Relaxed crystal structures

Hg2ZnS3 (P42/mmc), relaxed in r2SCAN+rVV10:
{"group": "P4_2/mmc", "cell": {"a": 3.924, "c": 18.279}, "sites": [["Hg", "4g", 0, 0, 0.0927], ["Zn", "2f", 0.5, 0.5, 0.25], ["S", "2c", 0, 0.5, 0], ["S", "4i", 0, 0.5, 0.3194]]}

Hg2ZnS3 (Pc), relaxed in r2SCAN+rVV10:
{"group": "Pc", "cell": {"a": 9.307, "b": 3.907, "c": 7.475, "beta": 94.51}, "sites": [["S", "2a", 0, -0.0456, 0], ["Hg", "2a", 0.1734, 0.3382, -0.1103], ["S", "2a", 0.342, 0.7396, -0.2193], ["Hg", "2a", 0.5294, 0.6569, 0.0109], ["S", "2a", 0.7174, 0.6259, 0.2437], ["Zn", "2a", 0.8567, 0.1271, 0.2275]]}

Hg2ZnS3 (P1), relaxed in r2SCAN+rVV10:
{"group": "P1", "cell": {"a": 7.502, "b": 3.946, "c": 54.573, "alpha": 90.95, "beta": 87.91, "gamma": 90.28}, "sites": [["Hg", "1a", 0.111, 0.632, 0.03], ["Hg", "1a", 0.6121, 0.3221, 0.0299], ["Hg", "1a", 0.9962, 0.2465, 0.0895], ["Hg", "1a", 0.4966, 0.7111, 0.0892], ["Hg", "1a", 0.8655, 0.6389, 0.1486], ["Hg", "1a", 0.367, 0.1539, 0.1486], ["Hg", "1a", 0.1442, 0.6574, 0.2066], ["Hg", "1a", 0.645, 0.1627, 0.2065], ["Hg", "1a", 1.011, 0.258, 0.2656], ["Hg", "1a", 0.5108, 0.7589, 0.2655], ["Hg", "1a", 0.8774, 0.6915, 0.3245], ["Hg", "1a", 0.3774, 0.1911, 0.3245], ["Hg", "1a", 0.1549, 0.7065, 0.3824], ["Hg", "1a", 0.6548, 0.2068, 0.3824], ["Hg", "1a", 1.0208, 0.3056, 0.4414], ["Hg", "1a", 0.5209, 0.805, 0.4414], ["Hg", "1a", 0.8819, 0.7444, 0.5003], ["Hg", "1a", 0.3823, 0.2422, 0.5004], ["Hg", "1a", 0.1386, 0.7432, 0.5587], ["Hg", "1a", 0.6388, 0.2356, 0.5589], ["Hg", "1a", 0.394, 0.7498, 0.6171], ["Hg", "1a", 0.8906, 0.2224, 0.6179], ["Hg", "1a", 0.285, 0.0449, 0.6783], ["Hg", "1a", 0.7819, 0.7532, 0.6775], ["Zn", "1a", 0.0986, 0.4478, 0.7333], ["Zn", "1a", 0.5993, 0.3742, 0.7334], ["Zn", "1a", 0.3323, 0.9172, 0.7818], ["Zn", "1a", 0.8324, 0.9248, 0.7818], ["Zn", "1a", 0.0699, 0.4295, 0.8302], ["Zn", "1a", 0.5697, 0.4346, 0.8302], ["Zn", "1a", 0.307, 0.941, 0.8786], ["Zn", "1a", 0.8069, 0.9451, 0.8785], ["Zn", "1a", 0.0442, 0.4541, 0.9269], ["Zn", "1a", 0.5444, 0.4539, 0.9269], ["Zn", "1a", 0.2761, 1.0029, 0.9753], ["Zn", "1a", 0.7759, 0.9274, 0.9754], ["S", "1a", 0.0183, 0.0262, 0.0003], ["S", "1a", 0.5176, -0.0857, 0.0002], ["S", "1a", 0.2339, 0.2658, 0.0595], ["S", "1a", 0.7341, 0.7101, 0.0591], ["S", "1a", 0.7608, 0.2253, 0.1197], ["S", "1a", 0.2601, 0.7554, 0.1191], ["S", "1a", 1.0065, 0.0065, 0.1775], ["S", "1a", 0.5072, 0.5168, 0.1776], ["S", "1a", 0.2509, 0.2716, 0.2359], ["S", "1a", 0.7507, 0.7749, 0.2359], ["S", "1a", 0.7712, 0.288, 0.2952], ["S", "1a", 0.2713, 0.787, 0.2952], ["S", "1a", 1.0166, 0.0581, 0.3534], ["S", "1a", 0.5165, 0.5581, 0.3534], ["S", "1a", 0.2608, 0.3192, 0.4118], ["S", "1a", 0.7607, 0.8196, 0.4118], ["S", "1a", 0.7809, 0.3341, 0.471], ["S", "1a", 0.2812, 0.8323, 0.4711], ["S", "1a", 1.0295, 0.111, 0.5287], ["S", "1a", 0.5308, 0.6056, 0.5289], ["S", "1a", 0.2479, 0.3784, 0.5889], ["S", "1a", 0.7482, 0.8635, 0.5888], ["S", "1a", 0.4968, 0.1627, 0.6463], ["S", "1a", 1.0044, 0.6097, 0.6474], ["S", "1a", 0.0703, 0.9485, 0.7103], ["S", "1a", 0.5724, 0.8615, 0.7103], ["S", "1a", 0.3401, 0.4113, 0.7584], ["S", "1a", 0.8404, 0.4201, 0.7585], ["S", "1a", 0.076, 0.9238, 0.8069], ["S", "1a", 0.5757, 0.9297, 0.8069], ["S", "1a", 0.3132, 0.4362, 0.8552], ["S", "1a", 0.8131, 0.4393, 0.8552], ["S", "1a", 0.0502, 0.9488, 0.9036], ["S", "1a", 0.5504, 0.9486, 0.9036], ["S", "1a", 0.2876, 0.4888, 0.9519], ["S", "1a", 0.7877, 0.4308, 0.952]]}

Hg2ZnS3 (P212121), relaxed in r2SCAN+rVV10:
{"group": "P2_12_12_1", "cell": {"a": 11.453, "b": 3.952, "c": 12.267}, "sites": [["Zn", "4a", 0.2417, 0.1431, 0.4642], ["Hg", "4a", 0.1525, 0.4306, 0.7393], ["Hg", "4a", 0.5437, 0.3017, 0.886], ["S", "4a", 0.0842, 0.2152, 0.3535], ["S", "4a", 0.4064, 0.0285, 0.3585], ["S", "4a", 0.2488, 0.3683, 0.0728]]}
